Relaxed structures from a DFT study of Ga on Si's site next to interstitial C in SiC (P63mc); 4H polytype

They can include metastable forms, forms that only their symmetry keeps from distorting, and reference structures, such as a clean host or a free molecule. Many lattices were held, and may come from another functional. Learned potentials proposed many of the starting structures, and made any amorphous part.

A supercell with the defect (49 C, 1 Ga and 47 Si atoms, charge +1), relaxed in r2SCAN:
97
Lattice="9.2337 5.3311 0 -9.2337 5.3311 0 0 5.3311 10.0772" pbc="T T T"
Si -4.625 2.69 0.029
Si -1.547 2.656 0.01
Si 3.047 5.324 0.036
Si 6.147 5.326 0.031
Si -4.649 7.98 0.022
Si -1.513 7.982 0.02
Si 1.536 7.997 0.004
Si -0.001 10.656 0.024
C -1.537 2.657 1.885
C 1.536 2.661 1.884
C -6.162 5.332 1.885
C -3.072 5.337 1.893
C 0.017 5.334 1.869
C 3.075 5.33 1.909
C 6.145 5.326 1.909
C -4.639 8.002 1.888
C -1.517 8.005 1.888
C 1.544 7.996 1.894
C 4.617 8 1.903
C 0.014 10.659 1.906
Si 0.004 1.775 2.522
Si -4.635 4.439 2.494
Si -1.499 4.423 2.456
Si 1.547 4.433 2.517
Si 4.613 4.442 2.534
Si -6.165 7.104 2.521
Si 0.011 7.105 2.522
Si 3.077 7.109 2.53
Si 6.158 7.109 2.524
Si -3.076 7.152 2.456
Si -1.531 9.786 2.52
Si 1.543 9.769 2.53
C -1.468 4.415 4.328
C -3.067 7.181 4.329
C 1.567 4.436 4.396
C -6.152 7.107 4.415
C 0.009 7.108 4.414
C 3.089 7.115 4.422
C 6.161 7.111 4.418
C -4.608 9.771 4.426
C -1.525 9.798 4.399
C 1.555 9.774 4.423
C 4.631 9.783 4.392
C 0.007 12.448 4.419
Si -3.008 5.371 4.633
Si 0.044 5.325 5.016
Si 3.091 5.331 5.034
Si -7.689 8.001 5.039
Si -4.619 7.995 5.029
Si -1.521 8.035 5.016
Si 1.546 7.999 5.043
Si 4.631 7.999 5.035
Si 7.696 7.998 5.027
Si -3.069 10.664 5.039
Si 0.01 10.674 5.032
Si 3.087 10.673 5.036
C -2.728 5.524 6.404
C 0.123 5.258 6.87
C -4.616 7.98 6.933
C 1.529 7.992 6.929
C 4.581 7.965 6.933
C -1.541 8.134 6.871
C -6.137 10.649 6.92
C -3.086 10.673 6.929
C -0.002 10.687 6.919
C 3.032 10.652 6.932
C -1.552 13.34 6.932
C 1.545 13.315 6.928
C 5.773 10.447 7.333
Si 1.569 6.205 7.548
Si -0.001 8.921 7.545
Ga -1.307 6.35 7.625
Si -6.168 8.892 7.559
Si -3.077 8.9 7.562
Si 3.051 8.875 7.573
Si -4.63 11.521 7.56
Si -1.54 11.541 7.555
Si 1.505 11.561 7.56
Si 0.015 14.213 7.562
Si 6.116 8.653 7.697
Si 4.39 11.636 7.7
C 1.529 6.217 9.445
C -0.011 8.881 9.444
C 6.152 8.841 9.532
C -6.162 8.887 9.455
C -3.084 8.882 9.458
C 3.069 8.889 9.46
C -4.628 11.545 9.455
C -1.541 11.548 9.451
C 1.531 11.552 9.452
C 4.574 11.573 9.534
C 0 14.217 9.455
C -1.554 6.205 9.56
Si 1.526 7.99 10.071
Si -6.171 10.662 10.074
Si -3.081 10.66 10.069
Si -0.001 10.657 10.064

A supercell with the defect (49 C, 1 Ga and 47 Si atoms, charge +1), relaxed in HSE06:
97
Lattice="9.2337 5.3311 0 -9.2337 5.3311 0 0 5.3311 10.0772" pbc="T T T"
Si -4.626 2.69 0.03
Si -1.548 2.656 0.011
Si 3.047 5.325 0.038
Si 6.144 5.325 0.033
Si -4.65 7.979 0.023
Si -1.512 7.982 0.021
Si 1.537 7.997 0.004
Si -0.002 10.655 0.025
C -1.537 2.656 1.885
C 1.536 2.661 1.884
C -6.164 5.332 1.884
C -3.072 5.337 1.897
C 0.018 5.335 1.868
C 3.075 5.33 1.911
C 6.145 5.326 1.911
C -4.64 8.002 1.889
C -1.515 8.005 1.889
C 1.544 7.996 1.894
C 4.616 8 1.904
C 0.015 10.659 1.908
Si 0.004 1.775 2.522
Si -4.637 4.438 2.491
Si -1.496 4.422 2.455
Si 1.547 4.433 2.517
Si 4.612 4.442 2.536
Si -6.165 7.104 2.521
Si 0.012 7.105 2.522
Si 3.077 7.109 2.53
Si 6.158 7.109 2.524
Si -3.076 7.156 2.454
Si -1.531 9.786 2.521
Si 1.543 9.769 2.531
C -1.467 4.415 4.326
C -3.067 7.182 4.327
C 1.566 4.436 4.397
C -6.152 7.107 4.415
C 0.01 7.108 4.414
C 3.09 7.115 4.423
C 6.161 7.111 4.418
C -4.608 9.771 4.427
C -1.525 9.798 4.399
C 1.556 9.774 4.424
C 4.629 9.782 4.388
C 0.007 12.447 4.419
Si -3.01 5.37 4.61
Si 0.043 5.325 5.015
Si 3.09 5.331 5.034
Si -7.689 8.002 5.039
Si -4.619 7.995 5.029
Si -1.52 8.034 5.015
Si 1.546 7.998 5.043
Si 4.631 8 5.035
Si 7.696 7.997 5.026
Si -3.069 10.664 5.039
Si 0.011 10.673 5.032
Si 3.087 10.673 5.036
C -2.757 5.509 6.386
C 0.117 5.26 6.87
C -4.615 7.982 6.934
C 1.53 7.993 6.929
C 4.584 7.968 6.934
C -1.543 8.129 6.872
C -6.137 10.651 6.921
C -3.086 10.674 6.93
C -0.001 10.687 6.919
C 3.037 10.653 6.933
C -1.549 13.339 6.932
C 1.546 13.315 6.928
C 5.791 10.456 7.349
Si 1.568 6.204 7.546
Si -0.002 8.921 7.544
Ga -1.308 6.35 7.631
Si -6.168 8.894 7.559
Si -3.076 8.902 7.562
Si 3.052 8.876 7.574
Si -4.63 11.523 7.56
Si -1.539 11.54 7.555
Si 1.507 11.56 7.56
Si 0.017 14.213 7.562
Si 6.12 8.648 7.701
Si 4.389 11.642 7.704
C 1.527 6.217 9.444
C -0.012 8.881 9.443
C 6.152 8.839 9.536
C -6.162 8.887 9.455
C -3.084 8.883 9.459
C 3.069 8.889 9.461
C -4.629 11.545 9.456
C -1.541 11.548 9.451
C 1.531 11.552 9.452
C 4.573 11.573 9.537
C 0 14.217 9.455
C -1.556 6.204 9.563
Si 1.525 7.99 10.07
Si -6.172 10.662 10.073
Si -3.081 10.661 10.07
Si 0 10.657 10.063

A supercell with the defect (49 C, 1 Ga and 47 Si atoms, charge +1), relaxed in PBEsol:
97
Lattice="9.2337 5.3311 0 -9.2337 5.3311 0 0 5.3311 10.0772" pbc="T T T"
Si -4.625 2.691 0.031
Si -1.547 2.656 0.008
Si 3.046 5.323 0.037
Si 6.144 5.325 0.028
Si -4.652 7.979 0.021
Si -1.511 7.982 0.02
Si 1.537 7.996 0.004
Si -0.001 10.655 0.024
C -1.538 2.654 1.883
C 1.535 2.661 1.884
C -6.163 5.332 1.885
C -3.072 5.337 1.897
C 0.018 5.335 1.868
C 3.075 5.33 1.911
C 6.145 5.326 1.909
C -4.642 8.002 1.889
C -1.515 8.005 1.89
C 1.544 7.995 1.894
C 4.617 8 1.905
C 0.014 10.659 1.907
Si 0.004 1.775 2.523
Si -4.636 4.439 2.495
Si -1.498 4.422 2.453
Si 1.546 4.433 2.517
Si 4.613 4.442 2.535
Si -6.166 7.104 2.522
Si 0.011 7.105 2.523
Si 3.077 7.109 2.531
Si 6.158 7.108 2.524
Si -3.077 7.154 2.453
Si -1.531 9.786 2.52
Si 1.543 9.768 2.531
C -1.464 4.411 4.326
C -3.068 7.187 4.327
C 1.567 4.436 4.397
C -6.153 7.107 4.415
C 0.008 7.107 4.415
C 3.089 7.115 4.423
C 6.161 7.111 4.418
C -4.607 9.771 4.426
C -1.524 9.799 4.399
C 1.556 9.773 4.424
C 4.63 9.783 4.394
C 0.007 12.447 4.418
Si -3.008 5.372 4.622
Si 0.042 5.324 5.015
Si 3.091 5.332 5.034
Si -7.689 8.002 5.039
Si -4.62 7.996 5.03
Si -1.521 8.034 5.015
Si 1.545 7.998 5.043
Si 4.631 8.001 5.035
Si 7.696 7.997 5.027
Si -3.069 10.664 5.039
Si 0.011 10.673 5.032
Si 3.087 10.673 5.037
C -2.718 5.53 6.396
C 0.118 5.258 6.871
C -4.616 7.982 6.932
C 1.528 7.992 6.929
C 4.579 7.966 6.932
C -1.543 8.129 6.873
C -6.139 10.65 6.92
C -3.086 10.673 6.929
C -0.002 10.686 6.919
C 3.033 10.65 6.93
C -1.55 13.339 6.931
C 1.545 13.315 6.928
C 5.788 10.455 7.345
Si 1.568 6.206 7.548
Si -0.001 8.92 7.546
Ga -1.309 6.349 7.626
Si -6.168 8.892 7.559
Si -3.079 8.901 7.562
Si 3.051 8.876 7.572
Si -4.63 11.523 7.56
Si -1.541 11.541 7.555
Si 1.506 11.56 7.56
Si 0.015 14.21 7.562
Si 6.118 8.651 7.698
Si 4.39 11.639 7.701
C 1.528 6.217 9.445
C -0.012 8.881 9.443
C 6.151 8.84 9.537
C -6.163 8.887 9.454
C -3.085 8.883 9.458
C 3.068 8.889 9.46
C -4.629 11.545 9.456
C -1.542 11.548 9.451
C 1.531 11.552 9.451
C 4.574 11.572 9.538
C 0 14.217 9.455
C -1.555 6.204 9.557
Si 1.525 7.99 10.071
Si -6.172 10.661 10.074
Si -3.081 10.661 10.07
Si -0.001 10.657 10.063

A supercell with the defect (49 C, 1 Ga and 47 Si atoms, charge +1), relaxed in RPBE:
97
Lattice="9.2337 5.3311 0 -9.2337 5.3311 0 0 5.3311 10.0772" pbc="T T T"
Si -4.626 2.691 0.031
Si -1.548 2.656 0.01
Si 3.046 5.324 0.037
Si 6.143 5.324 0.031
Si -4.652 7.979 0.022
Si -1.511 7.981 0.02
Si 1.537 7.996 0.004
Si -0.001 10.655 0.025
C -1.538 2.655 1.885
C 1.535 2.661 1.884
C -6.164 5.332 1.885
C -3.072 5.337 1.897
C 0.019 5.335 1.868
C 3.075 5.33 1.911
C 6.144 5.325 1.911
C -4.642 8.002 1.889
C -1.515 8.005 1.89
C 1.544 7.995 1.894
C 4.617 7.999 1.905
C 0.015 10.659 1.908
Si 0.004 1.775 2.523
Si -4.637 4.438 2.494
Si -1.497 4.422 2.453
Si 1.546 4.432 2.517
Si 4.612 4.442 2.537
Si -6.166 7.104 2.522
Si 0.012 7.105 2.523
Si 3.077 7.108 2.531
Si 6.157 7.108 2.525
Si -3.077 7.155 2.452
Si -1.531 9.787 2.52
Si 1.543 9.768 2.532
C -1.463 4.411 4.325
C -3.068 7.188 4.326
C 1.568 4.436 4.396
C -6.152 7.107 4.415
C 0.008 7.107 4.414
C 3.089 7.115 4.423
C 6.161 7.112 4.418
C -4.607 9.771 4.427
C -1.524 9.8 4.398
C 1.556 9.773 4.424
C 4.628 9.782 4.392
C 0.008 12.448 4.418
Si -3.009 5.371 4.612
Si 0.043 5.324 5.014
Si 3.091 5.332 5.034
Si -7.689 8.002 5.039
Si -4.62 7.996 5.03
Si -1.521 8.035 5.014
Si 1.545 7.998 5.043
Si 4.63 8 5.035
Si 7.696 7.997 5.027
Si -3.069 10.665 5.04
Si 0.011 10.674 5.031
Si 3.087 10.673 5.036
C -2.732 5.523 6.387
C 0.123 5.254 6.868
C -4.615 7.982 6.933
C 1.528 7.992 6.929
C 4.579 7.967 6.932
C -1.544 8.135 6.87
C -6.137 10.65 6.92
C -3.086 10.675 6.93
C -0.001 10.688 6.919
C 3.034 10.65 6.93
C -1.55 13.34 6.931
C 1.547 13.315 6.928
C 5.787 10.454 7.348
Si 1.569 6.205 7.548
Si -0.001 8.922 7.545
Ga -1.308 6.349 7.629
Si -6.167 8.892 7.559
Si -3.079 8.903 7.563
Si 3.051 8.876 7.573
Si -4.63 11.524 7.561
Si -1.54 11.542 7.555
Si 1.508 11.56 7.561
Si 0.017 14.209 7.562
Si 6.118 8.651 7.7
Si 4.39 11.639 7.703
C 1.527 6.217 9.444
C -0.012 8.881 9.443
C 6.151 8.839 9.539
C -6.163 8.887 9.454
C -3.085 8.882 9.458
C 3.068 8.889 9.46
C -4.629 11.544 9.456
C -1.542 11.548 9.451
C 1.531 11.552 9.451
C 4.574 11.573 9.54
C 0 14.217 9.454
C -1.556 6.203 9.566
Si 1.525 7.99 10.07
Si -6.172 10.661 10.073
Si -3.081 10.661 10.07
Si -0.001 10.657 10.062
